Relaxed structures from a DFT study of cyclo[CH2CH2CH2CH2CH] adsorbed on Al/Ir-terminated IrAl(110)

They can include metastable forms and reference structures, such as a clean host or a free molecule. Learned potentials proposed many of the starting structures, and made any amorphous part.

A slab (Al32C5H9Ir32), relaxed in rev-vdW-DF2 with the first 32 atoms held:
78
Lattice="10.4141 0 0 -3.4714 9.8185 0 0 0 25" pbc="T T F"
Ir 0.868 1.227 6
Al 3.471 1.227 6
Ir 6.075 1.227 6
Al 8.678 1.227 6
Al 0 3.682 6
Ir 2.603 3.682 6
Al 5.207 3.682 6
Ir 7.81 3.682 6
Ir -0.868 6.136 6
Al 1.736 6.136 6
Ir 4.339 6.136 6
Al 6.943 6.136 6
Al -1.736 8.591 6
Ir 0.868 8.591 6
Al 3.471 8.591 6
Ir 6.075 8.591 6
Al 0 0 8.126
Ir 2.603 0 8.126
Al 5.207 0 8.126
Ir 7.81 0 8.126
Ir -0.868 2.455 8.126
Al 1.736 2.455 8.126
Ir 4.339 2.455 8.126
Al 6.943 2.455 8.126
Al -1.736 4.909 8.126
Ir 0.868 4.909 8.126
Al 3.471 4.909 8.126
Ir 6.075 4.909 8.126
Ir -2.603 7.364 8.126
Al 0 7.364 8.126
Ir 2.603 7.364 8.126
Al 5.207 7.364 8.126
Ir 0.869 1.227 10.198
Ir 6.077 1.225 10.193
Ir 2.6 3.683 10.193
Ir 7.803 3.685 10.204
Ir 4.346 6.131 10.202
Ir -0.899 6.16 10.204
Ir 0.867 8.593 10.198
Ir 6.108 8.568 10.205
Al 3.475 1.233 10.264
Al 8.68 1.222 10.269
Al -0.003 3.687 10.274
Al 5.2 3.672 10.279
Al 1.731 6.138 10.268
Al 6.943 6.134 10.31
Al -1.732 8.595 10.323
Al 3.476 8.591 10.274
Ir 2.635 0.05 12.285
Ir 4.327 2.438 12.282
Ir 9.538 2.454 12.278
Ir 0.864 4.921 12.267
Ir 6.053 4.886 12.297
Ir 2.604 7.359 12.278
Ir 4.351 9.817 12.269
Al 0.008 0.013 12.469
Al 5.23 0.001 12.542
Al 6.928 2.425 12.51
Al 1.728 2.479 12.54
Al -1.727 4.906 12.465
Al 3.448 4.889 12.514
Ir -2.599 7.357 12.456
Al 0.009 7.384 12.47
Al 5.201 7.374 12.46
H 6.238 5.108 14.546
C -2.588 7.51 14.661
H -0.599 6.488 14.928
H 5.591 7.458 14.923
H -2.354 8.567 14.851
H 8.452 4.49 14.965
C -1.577 6.62 15.419
C 6.53 7.096 15.378
C 6.613 5.575 15.502
C 8.118 5.276 15.672
H 5.98 5.16 16.3
H -1.369 7.109 16.391
H 6.555 7.536 16.396
H 8.354 4.88 16.671

A slab (Al32C5H9Ir32), relaxed in rev-vdW-DF2 with the first 32 atoms held:
78
Lattice="10.4141 0 0 -3.4714 9.8185 0 0 0 25" pbc="T T F"
Ir 0.868 1.227 6
Al 3.471 1.227 6
Ir 6.075 1.227 6
Al 8.678 1.227 6
Al 0 3.682 6
Ir 2.603 3.682 6
Al 5.207 3.682 6
Ir 7.81 3.682 6
Ir -0.868 6.136 6
Al 1.736 6.136 6
Ir 4.339 6.136 6
Al 6.943 6.136 6
Al -1.736 8.591 6
Ir 0.868 8.591 6
Al 3.471 8.591 6
Ir 6.075 8.591 6
Al 0 0 8.126
Ir 2.603 0 8.126
Al 5.207 0 8.126
Ir 7.81 0 8.126
Ir -0.868 2.455 8.126
Al 1.736 2.455 8.126
Ir 4.339 2.455 8.126
Al 6.943 2.455 8.126
Al -1.736 4.909 8.126
Ir 0.868 4.909 8.126
Al 3.471 4.909 8.126
Ir 6.075 4.909 8.126
Ir -2.603 7.364 8.126
Al 0 7.364 8.126
Ir 2.603 7.364 8.126
Al 5.207 7.364 8.126
Ir 0.904 1.202 10.206
Ir 6.074 1.23 10.2
Ir 2.605 3.683 10.199
Ir 7.814 3.679 10.194
Ir -0.871 6.137 10.2
Ir 4.335 6.14 10.194
Ir 0.837 8.613 10.204
Ir 6.074 8.59 10.199
Al 3.476 1.234 10.31
Al 8.686 1.227 10.272
Al 0.002 3.675 10.272
Al 5.213 3.691 10.268
Al 1.732 6.141 10.273
Al 6.936 6.128 10.268
Al -1.74 8.585 10.31
Al 3.466 8.593 10.273
Ir 7.808 0.005 12.279
Ir -0.858 2.447 12.271
Ir 4.365 2.498 12.28
Ir 0.862 4.91 12.279
Ir 6.073 4.91 12.281
Ir 7.779 7.325 12.28
Ir 2.593 7.372 12.269
Ir -0.865 9.817 12.439
Al 5.213 0.006 12.48
Al 1.739 2.467 12.474
Al 6.965 2.469 12.53
Al 3.472 4.935 12.529
Al 8.673 4.884 12.53
Al -0.004 7.357 12.48
Al 5.183 7.355 12.529
Al 6.933 9.811 12.474
C -0.781 9.758 14.61
H 1.817 0.544 14.921
H 4.837 0.029 14.972
H -0.113 7.715 14.972
H 4.046 1.615 15.131
H -1.875 7.899 15.129
C 3.912 0.537 15.321
C -0.914 8.403 15.321
C 3.689 0.192 16.81
C -0.672 8.734 16.81
H 4.64 0.037 17.338
H 3.173 1.024 17.313
H -0.199 7.895 17.34
H -1.633 8.93 17.309

A slab (Al32C5H9Ir32), relaxed in rev-vdW-DF2 with the first 32 atoms held:
78
Lattice="10.4141 0 0 -3.4714 9.8185 0 0 0 25" pbc="T T F"
Ir 0.868 1.227 6
Al 3.471 1.227 6
Ir 6.075 1.227 6
Al 8.678 1.227 6
Al 0 3.682 6
Ir 2.603 3.682 6
Al 5.207 3.682 6
Ir 7.81 3.682 6
Ir -0.868 6.136 6
Al 1.736 6.136 6
Ir 4.339 6.136 6
Al 6.943 6.136 6
Al -1.736 8.591 6
Ir 0.868 8.591 6
Al 3.471 8.591 6
Ir 6.075 8.591 6
Al 0 0 8.126
Ir 2.603 0 8.126
Al 5.207 0 8.126
Ir 7.81 0 8.126
Ir -0.868 2.455 8.126
Al 1.736 2.455 8.126
Ir 4.339 2.455 8.126
Al 6.943 2.455 8.126
Al -1.736 4.909 8.126
Ir 0.868 4.909 8.126
Al 3.471 4.909 8.126
Ir 6.075 4.909 8.126
Ir -2.603 7.364 8.126
Al 0 7.364 8.126
Ir 2.603 7.364 8.126
Al 5.207 7.364 8.126
Ir 0.871 1.225 10.194
Ir 6.077 1.227 10.199
Ir 2.601 3.682 10.199
Ir 7.807 3.684 10.193
Ir -0.868 6.135 10.199
Ir 4.306 6.16 10.206
Ir 0.901 8.568 10.204
Ir 6.074 8.594 10.199
Al 3.474 1.221 10.272
Al 8.684 1.235 10.27
Al -0.006 3.674 10.269
Al 5.203 3.687 10.27
Al 1.731 6.129 10.314
Al 6.936 6.138 10.271
Al -1.729 8.591 10.271
Al 3.476 8.597 10.313
Ir 7.838 0.042 12.284
Ir -0.868 2.456 12.282
Ir 4.34 2.455 12.277
Ir 0.834 4.867 12.284
Ir 6.065 4.915 12.264
Ir -2.606 7.367 12.278
Ir -0.862 9.811 12.27
Ir 2.603 7.359 12.441
Al 0.02 0.013 12.535
Al 5.207 0.005 12.475
Al 1.733 2.432 12.535
Al 6.946 2.481 12.529
Al 3.461 4.897 12.477
Al 8.656 4.9 12.533
Al -0.01 7.356 12.472
Al 5.211 7.375 12.48
C 2.57 7.312 14.613
H 1.657 6.748 14.878
H 4.701 7.039 15.02
H 3.365 9.291 15.03
H 3.783 5.53 15.158
H 1.588 9.225 15.159
C 3.729 6.616 15.347
C 2.517 8.658 15.352
C 3.492 6.952 16.836
C 2.671 8.274 16.839
H 2.926 6.143 17.32
H 1.681 8.11 17.29
H 4.442 7.05 17.381
H 3.161 9.07 17.417

A slab (Al32C5H9Ir32), relaxed in rev-vdW-DF2 with the first 32 atoms held:
78
Lattice="10.4141 0 0 -3.4714 9.8185 0 0 0 25" pbc="T T F"
Ir 0.868 1.227 6
Al 3.471 1.227 6
Ir 6.075 1.227 6
Al 8.678 1.227 6
Al 0 3.682 6
Ir 2.603 3.682 6
Al 5.207 3.682 6
Ir 7.81 3.682 6
Ir -0.868 6.136 6
Al 1.736 6.136 6
Ir 4.339 6.136 6
Al 6.943 6.136 6
Al -1.736 8.591 6
Ir 0.868 8.591 6
Al 3.471 8.591 6
Ir 6.075 8.591 6
Al 0 0 8.126
Ir 2.603 0 8.126
Al 5.207 0 8.126
Ir 7.81 0 8.126
Ir -0.868 2.455 8.126
Al 1.736 2.455 8.126
Ir 4.339 2.455 8.126
Al 6.943 2.455 8.126
Al -1.736 4.909 8.126
Ir 0.868 4.909 8.126
Al 3.471 4.909 8.126
Ir 6.075 4.909 8.126
Ir -2.603 7.364 8.126
Al 0 7.364 8.126
Ir 2.603 7.364 8.126
Al 5.207 7.364 8.126
Ir 0.871 1.224 10.194
Ir 6.076 1.228 10.198
Ir 2.601 3.682 10.2
Ir 7.807 3.684 10.193
Ir -0.867 6.134 10.199
Ir 4.306 6.16 10.206
Ir 0.901 8.568 10.204
Ir 6.074 8.593 10.199
Al 3.474 1.221 10.271
Al 8.684 1.235 10.269
Al -0.006 3.673 10.27
Al 5.203 3.687 10.272
Al 1.732 6.13 10.312
Al 6.937 6.138 10.27
Al -1.729 8.591 10.273
Al 3.476 8.598 10.314
Ir 7.839 0.045 12.284
Ir 4.335 2.455 12.278
Ir 9.544 2.453 12.282
Ir 0.838 4.869 12.283
Ir 6.066 4.916 12.265
Ir -2.603 7.362 12.277
Ir -0.858 9.815 12.27
Ir 2.606 7.362 12.441
Al 0.021 0.009 12.536
Al 5.212 0.011 12.472
Al 1.73 2.43 12.535
Al 6.943 2.478 12.533
Al 3.464 4.901 12.479
Al 8.655 4.896 12.528
Al -0.005 7.363 12.475
Al 5.215 7.378 12.478
C 2.62 7.407 14.614
H 2.759 8.471 14.884
H 3.736 5.574 15.031
H 1.123 5.878 15.001
H 4.739 7.029 15.165
H 0.472 7.528 15.156
C 1.364 6.902 15.343
C 3.725 6.635 15.352
C 3.317 6.725 16.838
C 1.769 6.891 16.833
H 3.797 7.596 17.306
H 1.482 7.838 17.312
H 3.641 5.837 17.4
H 1.262 6.085 17.383

A slab (Al32C5H9Ir32), relaxed in rev-vdW-DF2 with the first 32 atoms held:
78
Lattice="10.4141 0 0 -3.4714 9.8185 0 0 0 25" pbc="T T F"
Ir 0.868 1.227 6
Al 3.471 1.227 6
Ir 6.075 1.227 6
Al 8.678 1.227 6
Al 0 3.682 6
Ir 2.603 3.682 6
Al 5.207 3.682 6
Ir 7.81 3.682 6
Ir -0.868 6.136 6
Al 1.736 6.136 6
Ir 4.339 6.136 6
Al 6.943 6.136 6
Al -1.736 8.591 6
Ir 0.868 8.591 6
Al 3.471 8.591 6
Ir 6.075 8.591 6
Al 0 0 8.126
Ir 2.603 0 8.126
Al 5.207 0 8.126
Ir 7.81 0 8.126
Ir -0.868 2.455 8.126
Al 1.736 2.455 8.126
Ir 4.339 2.455 8.126
Al 6.943 2.455 8.126
Al -1.736 4.909 8.126
Ir 0.868 4.909 8.126
Al 3.471 4.909 8.126
Ir 6.075 4.909 8.126
Ir -2.603 7.364 8.126
Al 0 7.364 8.126
Ir 2.603 7.364 8.126
Al 5.207 7.364 8.126
Ir 0.866 1.228 10.191
Ir 6.073 1.229 10.202
Ir 2.605 3.68 10.198
Ir 7.779 3.704 10.205
Ir -0.87 6.138 10.201
Ir 4.365 6.118 10.204
Ir 0.869 8.59 10.193
Ir 6.078 8.59 10.198
Al 3.466 1.219 10.27
Al 8.675 1.232 10.27
Al -0.006 3.683 10.269
Al 5.208 3.681 10.317
Al 1.738 6.138 10.272
Al 6.944 6.136 10.317
Al -1.73 8.598 10.27
Al 3.471 8.588 10.272
Ir 7.809 0.003 12.278
Ir 4.31 2.415 12.283
Ir -0.868 2.454 12.262
Ir 0.864 4.91 12.278
Ir -2.576 7.403 12.284
Ir 2.616 7.355 12.27
Ir -0.867 9.816 12.283
Ir 6.08 4.903 12.447
Al 0.005 0.022 12.53
Al 1.715 2.441 12.528
Al 6.947 2.458 12.489
Al 3.459 4.904 12.459
Al 8.676 4.903 12.485
Al 0.023 7.374 12.531
Al 5.21 7.376 12.461
Al 1.733 9.793 12.53
C 5.73 5.146 14.625
H 4.854 5.803 14.751
H 4.862 3.1 14.867
H 7.446 6.551 14.897
H 7.238 2.562 14.976
H 8.628 4.414 14.987
C 5.494 3.833 15.398
C 6.919 5.731 15.413
C 6.896 3.295 15.734
C 7.826 4.533 15.742
H 4.97 4.088 16.34
H 6.52 6.151 16.358
H 6.905 2.749 16.688
H 8.346 4.667 16.701
